Relaxed structures from a DFT study of one Cu atom on free-standing monolayer 1H-MoS2 with one S vacancy in the upper face, at 2% biaxial tension

They can include metastable forms and reference structures, such as a clean host or a free molecule. Learned potentials proposed many of the starting structures, and made any amorphous part.

A slab (CuMo27S53, net moment 1 μB), relaxed in r2SCAN+rVV10:
81
Lattice="14.5613 8.407 0 -14.5613 8.407 0 0 0 17" pbc="T T F"
S 1.646 14.001 6.847
S -0.007 0.016 6.885
S -4.858 2.828 6.913
S 1.628 2.816 6.881
S 4.85 2.823 6.929
S -1.636 2.856 6.851
S -9.7 5.626 6.908
S -6.474 5.632 6.918
S -3.245 5.642 6.908
S 0.001 5.636 6.904
S 3.239 5.62 6.921
S 6.471 5.623 6.928
S 9.704 5.627 6.917
S -11.332 8.444 6.886
S -8.099 8.437 6.925
S -4.862 8.438 6.924
S -1.623 8.435 6.913
S 1.623 8.427 6.913
S 4.861 8.421 6.924
S 8.093 8.43 6.92
S 11.313 8.433 6.874
S -6.478 11.234 6.927
S -3.24 11.231 6.915
S 0 11.226 6.906
S 3.247 11.217 6.907
S 6.476 11.227 6.917
S -1.636 14.017 6.864
Mo 0.034 14.921 8.349
Mo -1.622 1.011 8.365
Mo 1.592 0.954 8.407
Mo -0.006 3.744 8.417
Mo -3.232 3.768 8.436
Mo -11.343 6.565 8.421
Mo -1.622 6.564 8.444
Mo 1.618 6.559 8.449
Mo 11.343 6.572 8.428
Mo 0.001 9.362 8.446
Mo 9.72 9.367 8.446
Mo -1.615 12.172 8.438
Mo 1.628 12.163 8.431
Mo 4.854 12.163 8.447
Mo 3.223 3.749 8.457
Mo -6.471 3.762 8.453
Mo 6.468 3.758 8.467
Mo -8.094 6.564 8.453
Mo -4.857 6.566 8.455
Mo 4.853 6.555 8.462
Mo 8.094 6.562 8.458
Mo -9.727 9.362 8.46
Mo -6.48 9.367 8.464
Mo -3.237 9.369 8.456
Mo 3.24 9.36 8.453
Mo 6.478 9.362 8.459
Mo -4.852 12.169 8.456
S 11.401 8.445 9.95
S -1.571 14.084 9.946
S -4.844 2.829 9.98
S -1.595 2.807 9.959
S 1.569 2.782 9.966
S 4.841 2.821 9.997
S -9.725 5.634 9.972
S -6.475 5.629 9.991
S -3.233 5.628 9.984
S -0.003 5.61 9.968
S 3.225 5.619 9.993
S 6.475 5.629 10
S 9.729 5.64 9.98
S -11.397 8.417 9.965
S -8.105 8.427 9.995
S -4.855 8.434 9.995
S -1.615 8.43 9.985
S 1.616 8.427 9.986
S 4.856 8.428 9.995
S 8.106 8.432 9.992
S -6.47 11.236 10
S -3.226 11.243 9.988
S 0.005 11.238 9.972
S 3.235 11.234 9.983
S 6.472 11.235 9.989
S 1.606 14.061 9.953
Cu 14.5 8.376 10.153

A slab (CuMo27S53, net moment 1 μB), relaxed in r2SCAN+rVV10:
81
Lattice="14.5613 8.407 0 -14.5613 8.407 0 0 0 17" pbc="T T F"
Cu 1.602 0.925 6.37
S -1.651 2.844 7.466
S 4.863 2.808 7.54
S 1.617 2.859 7.465
S -6.471 5.608 7.549
S -3.249 5.627 7.54
S -0.012 5.634 7.531
S 3.245 5.614 7.546
S 9.704 5.603 7.545
S -11.277 8.378 7.465
S -8.078 8.41 7.546
S 1.621 8.406 7.549
S 8.085 8.403 7.549
S 11.293 8.404 7.493
S 14.498 8.371 7.478
S -3.242 11.208 7.549
S -0.002 11.198 7.539
S 3.248 11.187 7.54
S 9.696 11.214 7.539
S -1.637 13.985 7.493
S 1.637 13.962 7.466
S 4.873 13.987 7.531
S 6.474 5.606 7.556
S -4.857 8.416 7.558
S -1.626 8.419 7.55
S 4.86 8.4 7.558
S -6.469 11.211 7.556
S 6.478 11.197 7.55
Mo 1.582 0.914 9.01
Mo -1.628 0.991 8.958
Mo -0.024 3.732 9.028
Mo 0.044 14.909 8.958
Mo 3.22 14.928 9.029
Mo -6.472 3.737 9.084
Mo -3.236 3.746 9.058
Mo 3.236 3.728 9.061
Mo 6.47 3.736 9.086
Mo -8.095 6.539 9.079
Mo -4.859 6.545 9.089
Mo -1.626 6.547 9.078
Mo 1.615 6.535 9.078
Mo 4.854 6.533 9.093
Mo 8.095 6.539 9.088
Mo 11.342 6.549 9.055
Mo -9.715 9.346 9.061
Mo -6.477 9.344 9.093
Mo -3.238 9.349 9.093
Mo 0 9.341 9.083
Mo 3.239 9.334 9.089
Mo 6.477 9.335 9.093
Mo 9.714 9.342 9.068
Mo -4.852 12.148 9.088
Mo -1.614 12.149 9.068
Mo 1.626 12.139 9.058
Mo 4.857 12.132 9.078
S 1.558 2.738 10.556
S -4.84 2.802 10.606
S -1.59 2.768 10.57
S 4.836 2.792 10.61
S -6.479 5.607 10.622
S -3.235 5.6 10.615
S -0.008 5.584 10.595
S 3.225 5.583 10.616
S 6.476 5.601 10.628
S 9.733 5.62 10.611
S -11.412 8.388 10.556
S -8.114 8.408 10.616
S -4.858 8.412 10.63
S -1.617 8.41 10.623
S 1.615 8.4 10.622
S 4.856 8.401 10.63
S 8.11 8.407 10.623
S 11.408 8.428 10.561
S -6.473 11.215 10.628
S -3.226 11.227 10.623
S 0.006 11.222 10.606
S 3.232 11.213 10.615
S 6.474 11.209 10.623
S 4.831 14.016 10.595
S -1.559 14.073 10.561
S 1.602 14.053 10.57

A slab (CuMo27S53, net moment 1 μB), relaxed in r2SCAN+rVV10:
81
Lattice="14.5613 8.407 0 -14.5613 8.407 0 0 0 17" pbc="T T F"
Cu 12.938 7.471 6.423
S 11.224 8.447 7.346
S -1.635 13.905 7.345
S 0.072 0.042 7.371
S 1.653 2.82 7.436
S -1.632 2.86 7.389
S -11.293 8.429 7.436
S 1.661 13.972 7.388
S -4.88 2.833 7.473
S 4.862 2.807 7.497
S -9.691 5.604 7.478
S -6.475 5.614 7.497
S -3.244 5.619 7.485
S 0.007 5.619 7.478
S 3.242 5.608 7.498
S 6.458 5.602 7.497
S 9.673 5.585 7.45
S -8.084 8.411 7.498
S -4.862 8.4 7.504
S -1.621 8.398 7.493
S 1.624 8.4 7.496
S 4.844 8.404 7.504
S 8.048 8.412 7.478
S -6.481 11.2 7.497
S -3.252 11.171 7.477
S 0.013 11.171 7.473
S 3.244 11.195 7.484
S 6.463 11.212 7.494
Mo -1.612 0.989 8.847
Mo 0.05 14.924 8.847
Mo 1.621 0.936 8.932
Mo 11.325 6.539 8.923
Mo -6.48 3.745 9.026
Mo -3.231 3.736 8.995
Mo 0.005 3.718 8.973
Mo 3.234 3.732 9.022
Mo 6.472 3.737 9.038
Mo -8.093 6.544 9.031
Mo -4.856 6.535 9.038
Mo -1.618 6.531 9.023
Mo 1.62 6.534 9.03
Mo 4.851 6.537 9.042
Mo 8.088 6.542 9.012
Mo -11.34 6.552 8.973
Mo -9.713 9.342 9.022
Mo -6.475 9.339 9.042
Mo -3.238 9.331 9.032
Mo 0.003 9.331 9.026
Mo 3.232 9.342 9.037
Mo 6.462 9.344 9.032
Mo 9.685 9.359 8.983
Mo -4.852 12.14 9.012
Mo -1.614 12.115 8.982
Mo 1.619 12.149 8.994
Mo 4.846 12.147 9.023
S 11.406 8.418 10.427
S -1.569 14.076 10.427
S -1.576 2.728 10.487
S 1.574 2.738 10.518
S -9.74 5.623 10.542
S 0 5.568 10.542
S 9.75 5.629 10.513
S -11.404 8.401 10.517
S 8.106 8.414 10.55
S -3.222 11.22 10.55
S -0.002 11.222 10.539
S 9.717 11.201 10.54
S 1.574 14.085 10.487
S 4.845 2.797 10.567
S -6.479 5.604 10.572
S -3.227 5.581 10.559
S 3.227 5.591 10.573
S 6.484 5.61 10.569
S -8.106 8.407 10.573
S -4.854 8.403 10.577
S -1.615 8.397 10.566
S 1.614 8.402 10.572
S 4.85 8.41 10.577
S -6.461 11.217 10.569
S 3.219 11.229 10.558
S 6.463 11.217 10.566

A slab (CuMo27S53, net moment 1 μB), relaxed in r2SCAN+rVV10:
81
Lattice="14.5613 8.407 0 -14.5613 8.407 0 0 0 17" pbc="T T F"
Cu -0.014 1.871 6.414
S -1.709 2.878 7.345
S 1.702 2.823 7.379
S -11.309 8.404 7.426
S 11.284 8.386 7.414
S -1.637 13.969 7.438
S 1.645 13.951 7.417
S -0.012 16.73 7.386
S -6.483 5.615 7.499
S -3.267 5.645 7.479
S 0.002 5.641 7.452
S 3.261 5.623 7.489
S 6.479 5.605 7.509
S -8.093 8.413 7.501
S -4.868 8.421 7.509
S -1.626 8.419 7.494
S 1.626 8.413 7.495
S 4.864 8.406 7.509
S 8.083 8.404 7.495
S -9.678 11.213 7.496
S -6.471 11.21 7.512
S -3.245 11.201 7.499
S 0.001 11.195 7.49
S 3.248 11.19 7.493
S 6.468 11.204 7.501
S 9.67 11.218 7.479
S -4.862 14.001 7.492
S 4.865 14.001 7.483
Mo -1.633 0.969 8.856
Mo -0.003 3.733 8.929
Mo -12.961 9.305 8.906
Mo 0.044 14.896 8.901
Mo -6.481 3.742 9.031
Mo 3.254 3.741 9.006
Mo -3.261 3.759 8.989
Mo -8.101 6.543 9.033
Mo -1.625 6.54 9.011
Mo 1.622 6.535 9.015
Mo 4.861 6.54 9.043
Mo 8.099 6.54 9.038
Mo -4.866 6.551 9.037
Mo -9.73 9.341 9.019
Mo -6.484 9.346 9.049
Mo -3.241 9.344 9.042
Mo 0.002 9.336 9.03
Mo 3.241 9.336 9.041
Mo 6.479 9.341 9.043
Mo 9.719 9.344 9.004
Mo -8.085 12.144 9.046
Mo -4.851 12.144 9.041
Mo -1.615 12.141 9.016
Mo 1.627 12.136 9.013
Mo 4.851 12.14 9.032
Mo -3.219 14.949 8.992
Mo 3.216 14.946 8.98
S 1.564 2.735 10.461
S -4.84 2.804 10.546
S -1.584 2.762 10.454
S -0.002 5.56 10.513
S -11.434 8.397 10.51
S 11.43 8.431 10.483
S 4.823 14.025 10.548
S -1.56 14.068 10.504
S 1.597 14.057 10.521
S 4.835 2.798 10.565
S -6.483 5.609 10.573
S -3.237 5.597 10.554
S 3.228 5.589 10.562
S 6.481 5.608 10.582
S -8.123 8.408 10.573
S -4.861 8.412 10.582
S -1.615 8.396 10.565
S 1.616 8.393 10.567
S 4.861 8.406 10.582
S 8.121 8.413 10.568
S -6.47 11.214 10.586
S -3.224 11.221 10.574
S 0.004 11.215 10.557
S 3.232 11.214 10.57
S 6.471 11.214 10.575
S -4.822 14.028 10.559

A slab (CuMo27S53, net moment 1 μB), relaxed in r2SCAN+rVV10:
81
Lattice="14.5613 8.407 0 -14.5613 8.407 0 0 0 17" pbc="T T F"
Cu -0.182 14.797 6.601
S -2.027 13.779 6.774
S 1.625 2.933 7.037
S -1.679 2.868 7.08
S 9.599 5.576 7.149
S -0.028 5.668 7.143
S 11.271 8.445 7.058
S -0.02 0.074 7.152
S -4.871 2.827 7.167
S -9.615 5.561 7.195
S -6.459 5.622 7.224
S -3.265 5.648 7.184
S 3.245 5.617 7.181
S 6.446 5.554 7.216
S -4.901 8.422 7.245
S -1.658 8.434 7.188
S 1.616 8.41 7.174
S 4.874 8.372 7.191
S 8.071 8.383 7.176
S -9.717 11.151 7.236
S -6.517 11.181 7.245
S -3.302 11.157 7.192
S 0.017 11.211 7.165
S 3.294 11.166 7.198
S 6.503 11.184 7.2
S -11.338 8.362 7.253
S -8.138 8.428 7.266
S 1.699 13.988 7.344
Mo -1.656 1.003 8.553
Mo 1.513 1.131 8.586
Mo -0.025 3.77 8.633
Mo 11.286 6.59 8.55
Mo -1.64 12.159 8.629
Mo -6.454 3.73 8.736
Mo 3.208 3.743 8.704
Mo -3.238 3.762 8.692
Mo 1.605 6.545 8.7
Mo 4.85 6.519 8.74
Mo 8.067 6.519 8.728
Mo -1.637 6.564 8.713
Mo -0.015 9.346 8.706
Mo 3.259 9.3 8.721
Mo 6.487 9.314 8.73
Mo 9.708 9.347 8.675
Mo -4.877 12.147 8.734
Mo -8.072 6.528 8.775
Mo -4.852 6.55 8.762
Mo -9.786 9.307 8.784
Mo -6.508 9.34 8.804
Mo -3.261 9.346 8.759
Mo 1.677 12.029 8.754
Mo -8.122 12.118 8.783
Mo 4.912 12.107 8.751
Mo 3.389 14.808 8.79
Mo 0.739 15.474 9.104
S -1.342 14.284 9.874
S 11.393 8.41 10.139
S -4.822 2.788 10.239
S -1.588 2.77 10.178
S 1.531 2.848 10.21
S -0.02 5.601 10.216
S 9.774 5.651 10.207
S 1.604 8.397 10.244
S -0.035 11.222 10.225
S -3.208 11.274 10.241
S 4.771 2.774 10.293
S -6.441 5.589 10.297
S -3.217 5.6 10.266
S 3.206 5.599 10.253
S 6.462 5.597 10.294
S -11.936 8.233 10.272
S -8.16 8.395 10.325
S -4.861 8.412 10.316
S -1.616 8.416 10.268
S 4.868 8.378 10.272
S 8.123 8.395 10.251
S 3.296 11.119 10.279
S -6.477 11.226 10.316
S 6.518 11.166 10.28
S 4.966 13.941 10.34
S 1.844 13.786 10.398

A slab (Mo27S53), relaxed in r2SCAN+rVV10:
80
Lattice="14.5613 8.407 0 -14.5613 8.407 0 0 0 17" pbc="T T F"
S -0.001 0 6.93
S -1.632 2.781 6.949
S 1.631 2.781 6.948
S -11.338 8.43 6.948
S 11.337 8.43 6.948
S -1.593 14.011 6.948
S 1.592 14.011 6.949
S -4.856 2.804 6.993
S 4.855 2.803 6.992
S -9.712 5.607 6.983
S -6.473 5.606 6.996
S -3.238 5.599 6.993
S 0 5.6 6.983
S 3.238 5.599 6.993
S 6.472 5.606 6.996
S 9.711 5.607 6.982
S -8.094 8.412 6.993
S -4.854 8.407 7.001
S -1.619 8.405 6.996
S 1.618 8.406 6.997
S 4.853 8.407 7.001
S 8.093 8.412 6.993
S -6.47 11.209 6.996
S -3.23 11.21 6.993
S 0 11.208 6.993
S 3.229 11.21 6.993
S 6.47 11.21 6.996
Mo -1.58 0.912 8.459
Mo 1.58 0.912 8.459
Mo -6.472 3.737 8.532
Mo -3.229 3.721 8.522
Mo 0 3.699 8.489
Mo 3.228 3.721 8.521
Mo 6.472 3.737 8.531
Mo -8.099 6.543 8.526
Mo -4.853 6.535 8.534
Mo -1.617 6.529 8.526
Mo 1.617 6.529 8.526
Mo 4.852 6.535 8.534
Mo 8.098 6.543 8.525
Mo -11.358 6.558 8.489
Mo 11.358 6.558 8.489
Mo -9.725 9.343 8.521
Mo -6.476 9.342 8.534
Mo -3.233 9.344 8.534
Mo 0 9.341 8.532
Mo 3.233 9.344 8.534
Mo 6.475 9.342 8.534
Mo 9.724 9.343 8.521
Mo -4.846 12.149 8.525
Mo 4.845 12.149 8.526
Mo -1.608 12.158 8.522
Mo 1.608 12.158 8.522
Mo -0.001 14.99 8.459
S -1.574 2.733 10.026
S 1.574 2.733 10.026
S -9.74 5.623 10.045
S 0 5.567 10.045
S 9.74 5.624 10.044
S -11.407 8.404 10.026
S 11.407 8.403 10.026
S -1.581 14.084 10.026
S 1.58 14.084 10.026
S -4.845 2.797 10.063
S 4.845 2.797 10.063
S -6.48 5.607 10.067
S -3.228 5.589 10.065
S 3.227 5.589 10.064
S 6.479 5.607 10.066
S -8.108 8.408 10.064
S -4.854 8.407 10.07
S -1.616 8.4 10.067
S 1.615 8.4 10.067
S 4.854 8.407 10.07
S 8.107 8.408 10.064
S -6.466 11.215 10.066
S -3.227 11.225 10.064
S 0 11.22 10.064
S 3.226 11.224 10.065
S 6.466 11.215 10.067
